Relaxed structures: Ti2SnN

In Ti2SnN, every N atom was replaced by O or P. Each began in the structure of Ti2SnN, and the atoms and the lattice relaxed within its symmetry.

Ti2SnN (P63/mmc), relaxed in AM05 (VASP):
{"group": "P6_3/mmc", "cell": {"a": 3.126, "c": 13.346}, "sites": [["N", "2a", 0, 0, 0], ["Sn", "2c", "1/3", "2/3", 0.25], ["Ti", "4f", "1/3", "2/3", 0.5784]]}

Ti2SnN (P63/mmc), relaxed in SCAN (VASP):
{"group": "P6_3/mmc", "cell": {"a": 3.155, "c": 13.344}, "sites": [["N", "2a", 0, 0, 0], ["Sn", "2c", "1/3", "2/3", 0.25], ["Ti", "4f", "1/3", "2/3", 0.5792]]}

Ti2SnN (P63/mmc), relaxed in r2SCAN-L (VASP):
{"group": "P6_3/mmc", "cell": {"a": 3.166, "c": 13.416}, "sites": [["N", "2a", 0, 0, 0], ["Sn", "2c", "1/3", "2/3", 0.25], ["Ti", "4f", "1/3", "2/3", 0.5786]]}

Ti2SnO (P63/mmc), relaxed in PBEsol (GPAW):
{"group": "P6_3/mmc", "cell": {"a": 3.207, "c": 12.857}, "sites": [["O", "2a", 0, 0, 0], ["Sn", "2c", "1/3", "2/3", 0.25], ["Ti", "4f", "1/3", "2/3", 0.5769]]}

Ti2SnO (P63/mmc), relaxed in AM05 (VASP):
{"group": "P6_3/mmc", "cell": {"a": 3.199, "c": 12.875}, "sites": [["O", "2a", 0, 0, 0], ["Sn", "2c", "1/3", "2/3", 0.25], ["Ti", "4f", "1/3", "2/3", 0.5767]]}

Ti2SnP (P63/mmc), relaxed in r2SCAN (VASP):
{"group": "P6_3/mmc", "cell": {"a": 3.499, "c": 13.616}, "sites": [["P", "2a", 0, 0, 0], ["Sn", "2c", "1/3", "2/3", 0.25], ["Ti", "4f", "1/3", "2/3", 0.5972]]}

Ti2SnP (P63/mmc), relaxed in PBEsol (GPAW):
{"group": "P6_3/mmc", "cell": {"a": 3.45, "c": 13.632}, "sites": [["P", "2a", 0, 0, 0], ["Sn", "2c", "1/3", "2/3", 0.25], ["Ti", "4f", "1/3", "2/3", 0.5967]]}

Ti2SnP (P63/mmc), relaxed in AM05 (VASP):
{"group": "P6_3/mmc", "cell": {"a": 3.433, "c": 13.684}, "sites": [["P", "2a", 0, 0, 0], ["Sn", "2c", "1/3", "2/3", 0.25], ["Ti", "4f", "1/3", "2/3", 0.5962]]}

Ti2SnP (P63/mmc), relaxed in SCAN (VASP):
{"group": "P6_3/mmc", "cell": {"a": 3.494, "c": 13.486}, "sites": [["P", "2a", 0, 0, 0], ["Sn", "2c", "1/3", "2/3", 0.25], ["Ti", "4f", "1/3", "2/3", 0.5982]]}

Ti2SnP (P63/mmc), relaxed in r2SCAN-L (VASP):
{"group": "P6_3/mmc", "cell": {"a": 3.505, "c": 13.615}, "sites": [["P", "2a", 0, 0, 0], ["Sn", "2c", "1/3", "2/3", 0.25], ["Ti", "4f", "1/3", "2/3", 0.597]]}
